Relaxed structures from a DFT study of the reaction AsH2C(CH3)3(g) → AsHC(CH3)3* + H* (dissociative adsorption; AsHC(CH3)3 goes to the In atom and H to the P atom) at two bonded surface atoms (bare In and bare P) on clean InP(110)

They can include metastable forms, forms that only their symmetry keeps from distorting, and reference structures, such as a clean host or a free molecule. Many lattices were held, and may come from another functional. Learned potentials proposed many of the starting structures, and made any amorphous part.

A slab (1 As, 4 C, 23 H, 30 In and 30 P atoms), relaxed in r2SCAN+rVV10 with the first 24 atoms held:
88
Lattice="12.4857 0 0 0 11.7716 0 0 0 27.5" pbc="T T F"
H 0 1.01 6
H 4.162 1.01 6
H 8.324 1.01 6
H 0 6.896 6
H 4.162 6.896 6
H 8.324 6.896 6
H 2.081 3.589 6.261
H 6.243 3.589 6.261
H 10.405 3.589 6.261
H 2.081 9.475 6.261
H 6.243 9.475 6.261
H 10.405 9.475 6.261
In 0 0 7.429
In 4.162 0 7.429
In 8.324 0 7.429
P 2.081 4.414 7.429
P 6.243 4.414 7.429
P 10.405 4.414 7.429
In 0 5.886 7.429
In 4.162 5.886 7.429
In 8.324 5.886 7.429
P 2.081 10.3 7.429
P 6.243 10.3 7.429
P 10.405 10.3 7.429
P 0 1.39 9.531
P 4.163 1.393 9.53
P 8.326 1.392 9.531
In 2.08 2.866 9.479
In 6.244 2.868 9.484
In 10.407 2.867 9.481
P 0.002 7.279 9.532
P 4.164 7.267 9.539
P 8.325 7.272 9.536
In 2.089 8.748 9.48
In 6.241 8.745 9.473
In 10.404 8.75 9.48
P 2.081 4.306 11.59
P 6.246 4.297 11.607
P 10.41 4.305 11.597
In 0.003 5.792 11.579
In 4.167 5.781 11.594
In 8.324 5.783 11.585
P 2.086 10.192 11.594
P 6.246 10.189 11.585
P 10.404 10.188 11.597
In 0 11.669 11.574
In 4.169 11.677 11.573
In 8.323 11.676 11.577
P 0.01 1.388 13.655
P 4.168 1.404 13.654
P 8.32 1.4 13.658
In 2.087 2.879 13.743
In 10.41 2.859 13.744
P 0.011 7.273 13.673
P 4.168 7.266 13.666
P 8.327 7.272 13.673
In 2.099 8.745 13.739
In 6.241 8.743 13.725
In 10.412 8.742 13.745
In 6.24 2.89 13.783
In 0.006 5.368 15.324
In 8.319 5.381 15.34
In 0.007 11.274 15.314
In 4.168 11.288 15.304
In 8.35 11.281 15.306
In 4.159 5.53 15.504
P 6.258 10.047 15.938
P 2.083 4.13 15.959
P 10.405 4.138 15.971
P 6.238 4.159 15.998
P 2.094 10.037 15.968
P 10.416 10.027 15.975
As 3.732 6.72 18.037
H 6.496 7.947 18.225
H 4.579 9.618 18.21
H 2.305 7.165 18.257
H 3.611 5.426 18.81
C 6.178 7.586 19.207
C 4.313 9.275 19.213
H 6.447 6.529 19.3
C 4.685 7.813 19.423
H 3.244 9.448 19.368
H 4.867 9.891 19.931
H 6.743 8.142 19.965
C 4.247 7.335 20.802
H 3.168 7.438 20.945
H 4.523 6.293 20.98
H 4.744 7.949 21.564

A slab (1 As, 4 C, 23 H, 30 In and 30 P atoms), relaxed in r2SCAN+rVV10 with the first 24 atoms held:
88
Lattice="12.4857 0 0 0 11.7716 0 0 0 27.5" pbc="T T F"
H 0 1.01 6
H 4.162 1.01 6
H 8.324 1.01 6
H 0 6.896 6
H 4.162 6.896 6
H 8.324 6.896 6
H 2.081 3.589 6.261
H 6.243 3.589 6.261
H 10.405 3.589 6.261
H 2.081 9.475 6.261
H 6.243 9.475 6.261
H 10.405 9.475 6.261
In 0 0 7.429
In 4.162 0 7.429
In 8.324 0 7.429
P 2.081 4.414 7.429
P 6.243 4.414 7.429
P 10.405 4.414 7.429
In 0 5.886 7.429
In 4.162 5.886 7.429
In 8.324 5.886 7.429
P 2.081 10.3 7.429
P 6.243 10.3 7.429
P 10.405 10.3 7.429
P 0.001 1.385 9.537
P 4.163 1.382 9.538
P 8.322 1.394 9.528
In 2.083 2.858 9.466
In 6.239 2.865 9.476
In 10.406 2.865 9.482
P 0.002 7.289 9.523
P 4.164 7.262 9.55
P 8.323 7.271 9.538
In 2.097 8.75 9.483
In 6.238 8.744 9.475
In 10.398 8.75 9.476
P 2.085 4.33 11.552
P 6.245 4.309 11.582
P 10.406 4.314 11.596
In 4.181 5.803 11.636
In 8.319 5.796 11.599
In 12.481 5.799 11.563
P 2.084 10.172 11.612
P 6.251 10.172 11.598
P 10.391 10.191 11.588
In -0.001 11.655 11.578
In 4.17 11.65 11.578
In 8.313 11.681 11.573
P 8.303 1.422 13.638
In 2.097 2.816 13.607
P 0.003 7.314 13.636
P 4.179 1.38 13.656
P 12.481 1.386 13.66
In 10.399 2.86 13.732
P 8.316 7.255 13.706
In 10.381 8.757 13.737
In 6.215 2.925 13.752
P 4.181 7.205 13.751
In 2.145 8.731 13.774
In 6.217 8.733 13.755
In 12.339 5.464 15.301
In 0 11.251 15.307
In 4.164 11.269 15.328
In 8.331 11.307 15.291
In 8.306 5.357 15.38
P 2.149 4.436 15.598
In 4.403 5.84 15.944
P 6.255 4.087 15.993
P 10.401 4.105 16.002
P 2.08 10.037 15.987
P 10.393 10.038 15.961
P 6.264 10.062 15.959
H 1.938 3.544 16.681
H 4.406 8.473 17.546
H 6.919 6.363 17.779
As 3.84 7.184 18.127
H 6.847 8.08 18.219
C 6.778 7.062 18.611
H 5.472 4.659 18.959
C 5.447 6.811 19.308
H 7.607 6.906 19.315
C 5.351 5.366 19.785
H 5.345 8.812 20.167
H 4.392 5.167 20.274
H 6.145 5.162 20.514
C 5.3 7.768 20.489
H 4.354 7.615 21.017
H 6.116 7.602 21.204

A slab (1 As, 4 C, 23 H, 30 In and 30 P atoms), relaxed in r2SCAN+rVV10 with the first 24 atoms held:
88
Lattice="12.4857 0 0 0 11.7716 0 0 0 27.5" pbc="T T F"
H 0 1.01 6
H 4.162 1.01 6
H 8.324 1.01 6
H 0 6.896 6
H 4.162 6.896 6
H 8.324 6.896 6
H 2.081 3.589 6.261
H 6.243 3.589 6.261
H 10.405 3.589 6.261
H 2.081 9.475 6.261
H 6.243 9.475 6.261
H 10.405 9.475 6.261
In 0 0 7.429
In 4.162 0 7.429
In 8.324 0 7.429
P 2.081 4.414 7.429
P 6.243 4.414 7.429
P 10.405 4.414 7.429
In 0 5.886 7.429
In 4.162 5.886 7.429
In 8.324 5.886 7.429
P 2.081 10.3 7.429
P 6.243 10.3 7.429
P 10.405 10.3 7.429
P -0.001 1.391 9.531
P 4.162 1.392 9.531
P 8.326 1.391 9.531
In 2.08 2.868 9.484
In 6.244 2.866 9.48
In 10.405 2.868 9.482
P 0.002 7.277 9.533
P 4.163 7.267 9.538
P 8.324 7.277 9.534
In 2.087 8.747 9.478
In 6.239 8.747 9.476
In 10.407 8.75 9.48
P 2.079 4.302 11.6
P 6.243 4.299 11.598
P 10.404 4.308 11.596
In 0.002 5.789 11.58
In 4.163 5.781 11.593
In 8.318 5.788 11.581
P 2.083 10.19 11.593
P 6.244 10.189 11.592
P 10.407 10.187 11.597
In 0.001 11.673 11.575
In 4.164 11.675 11.575
In 8.325 11.672 11.575
P 0.011 1.397 13.655
P 4.16 1.4 13.657
P 8.32 1.399 13.652
In 10.409 2.86 13.741
P 0.008 7.272 13.674
P 4.165 7.257 13.665
P 8.323 7.277 13.671
In 2.098 8.739 13.734
In 6.231 8.742 13.734
In 10.41 8.743 13.744
In 2.09 2.889 13.769
In 6.234 2.881 13.763
In 0.011 5.374 15.334
In 8.324 5.375 15.323
In 4.163 11.287 15.31
In 8.345 11.285 15.306
In 12.481 11.281 15.31
In 4.162 5.54 15.537
P 2.088 4.145 15.985
P 6.243 4.146 15.971
P 10.407 4.139 15.97
P 2.081 10.041 15.959
P 10.41 10.029 15.974
P 6.255 10.054 15.953
H 4.215 8.687 17.654
As 4.089 7.196 17.803
H 6.982 6.347 17.995
H 6.901 8.076 18.401
H 2.763 7.163 18.524
C 6.752 7.065 18.79
H 5.332 4.704 18.954
C 5.335 6.856 19.318
H 7.469 6.9 19.602
C 5.125 5.411 19.763
H 4.106 5.242 20.121
H 5.165 8.872 20.127
C 5.028 7.835 20.444
H 5.812 5.184 20.587
H 4.007 7.718 20.816
H 5.713 7.647 21.281

A slab (1 As, 4 C, 23 H, 30 In and 30 P atoms), relaxed in r2SCAN+rVV10 with the first 24 atoms held:
88
Lattice="12.4857 0 0 0 11.7716 0 0 0 27.5" pbc="T T F"
H 0 1.01 6
H 4.162 1.01 6
H 8.324 1.01 6
H 0 6.896 6
H 4.162 6.896 6
H 8.324 6.896 6
H 2.081 3.589 6.261
H 6.243 3.589 6.261
H 10.405 3.589 6.261
H 2.081 9.475 6.261
H 6.243 9.475 6.261
H 10.405 9.475 6.261
In 0 0 7.429
In 4.162 0 7.429
In 8.324 0 7.429
P 2.081 4.414 7.429
P 6.243 4.414 7.429
P 10.405 4.414 7.429
In 0 5.886 7.429
In 4.162 5.886 7.429
In 8.324 5.886 7.429
P 2.081 10.3 7.429
P 6.243 10.3 7.429
P 10.405 10.3 7.429
P -0.001 1.39 9.531
P 4.162 1.393 9.53
P 8.325 1.392 9.532
In 2.079 2.866 9.479
In 6.244 2.867 9.484
In 10.406 2.868 9.482
P 0 7.279 9.532
P 4.164 7.266 9.539
P 8.324 7.272 9.535
In 2.087 8.747 9.479
In 6.241 8.745 9.473
In 10.403 8.75 9.479
P 2.08 4.305 11.59
P 6.245 4.296 11.607
P 10.407 4.304 11.598
In 0.001 5.79 11.578
In 4.166 5.78 11.595
In 8.321 5.784 11.584
P 2.083 10.19 11.594
P 6.244 10.188 11.586
P 10.4 10.187 11.597
In 4.167 11.675 11.574
In 8.32 11.676 11.577
In 12.483 11.667 11.572
P 0.004 1.386 13.652
P 4.165 1.401 13.655
P 8.316 1.398 13.66
In 2.083 2.874 13.74
In 10.405 2.857 13.744
P 0.006 7.27 13.673
P 4.165 7.265 13.667
P 8.323 7.271 13.674
In 2.094 8.741 13.738
In 6.238 8.743 13.727
In 10.408 8.74 13.744
In 6.237 2.888 13.784
In 0 5.363 15.322
In 8.312 5.38 15.339
In 0.002 11.272 15.312
In 4.161 11.285 15.304
In 8.344 11.278 15.309
In 4.15 5.525 15.502
P 6.251 10.045 15.943
P 2.075 4.124 15.954
P 10.398 4.136 15.971
P 6.23 4.159 15.998
P 2.088 10.034 15.965
P 10.413 10.025 15.974
As 3.675 6.707 18.031
H 2.244 7.152 18.222
H 4.519 9.604 18.21
H 6.433 7.932 18.257
H 3.541 5.414 18.803
C 6.1 7.571 19.234
C 4.239 9.264 19.21
H 6.365 6.513 19.329
C 4.605 7.803 19.429
H 3.17 9.442 19.35
H 4.786 9.881 19.934
H 6.656 8.124 20.001
C 4.146 7.33 20.803
H 3.066 7.441 20.932
H 4.411 6.286 20.986
H 4.638 7.941 21.571

A slab (1 As, 4 C, 23 H, 30 In and 30 P atoms), relaxed in r2SCAN+rVV10 with the first 24 atoms held:
88
Lattice="12.4857 0 0 0 11.7716 0 0 0 27.5" pbc="T T F"
H 0 1.01 6
H 4.162 1.01 6
H 8.324 1.01 6
H 0 6.896 6
H 4.162 6.896 6
H 8.324 6.896 6
H 2.081 3.589 6.261
H 6.243 3.589 6.261
H 10.405 3.589 6.261
H 2.081 9.475 6.261
H 6.243 9.475 6.261
H 10.405 9.475 6.261
In 0 0 7.429
In 4.162 0 7.429
In 8.324 0 7.429
P 2.081 4.414 7.429
P 6.243 4.414 7.429
P 10.405 4.414 7.429
In 0 5.886 7.429
In 4.162 5.886 7.429
In 8.324 5.886 7.429
P 2.081 10.3 7.429
P 6.243 10.3 7.429
P 10.405 10.3 7.429
P 4.16 1.394 9.53
P 8.322 1.39 9.533
P 12.483 1.392 9.53
In 2.078 2.869 9.482
In 6.242 2.868 9.483
In 10.402 2.867 9.482
P -0.001 7.279 9.533
P 4.16 7.268 9.538
P 8.322 7.274 9.536
In 2.085 8.75 9.482
In 6.238 8.745 9.474
In 10.402 8.751 9.481
P 2.076 4.308 11.595
P 6.24 4.3 11.606
P 10.399 4.309 11.597
In 4.161 5.784 11.596
In 8.315 5.79 11.588
In 12.481 5.792 11.58
P 2.08 10.194 11.597
P 6.241 10.187 11.59
P 10.401 10.189 11.598
In 4.165 11.677 11.574
In 8.319 11.674 11.579
In 12.482 11.674 11.574
P 0.003 1.404 13.648
P 4.163 1.399 13.656
P 8.31 1.397 13.66
In 10.397 2.863 13.742
P 0.002 7.279 13.673
P 4.158 7.259 13.672
P 8.315 7.278 13.678
In 2.094 8.746 13.742
In 6.224 8.745 13.736
In 10.402 8.747 13.747
In 2.091 2.884 13.752
In 6.23 2.891 13.78
In 8.306 5.381 15.34
In 12.478 5.372 15.319
In 4.163 11.289 15.314
In 8.331 11.282 15.316
In 12.469 11.297 15.309
In 4.152 5.539 15.543
P 2.073 4.14 15.965
P 10.395 4.141 15.971
P 6.23 4.15 15.994
P 6.244 10.042 15.963
P 10.406 10.035 15.976
P 2.07 10.061 15.96
H 4.06 8.671 17.674
As 4.18 7.179 17.825
H 1.284 6.315 17.968
H 1.345 8.043 18.375
H 5.491 7.144 18.574
C 1.496 7.033 18.766
H 2.923 4.682 18.952
C 2.905 6.833 19.318
H 0.767 6.862 19.567
C 3.115 5.389 19.765
H 4.13 5.224 20.138
H 3.05 8.848 20.132
C 3.187 7.811 20.451
H 2.418 5.159 20.579
H 4.202 7.7 20.842
H 2.487 7.619 21.274
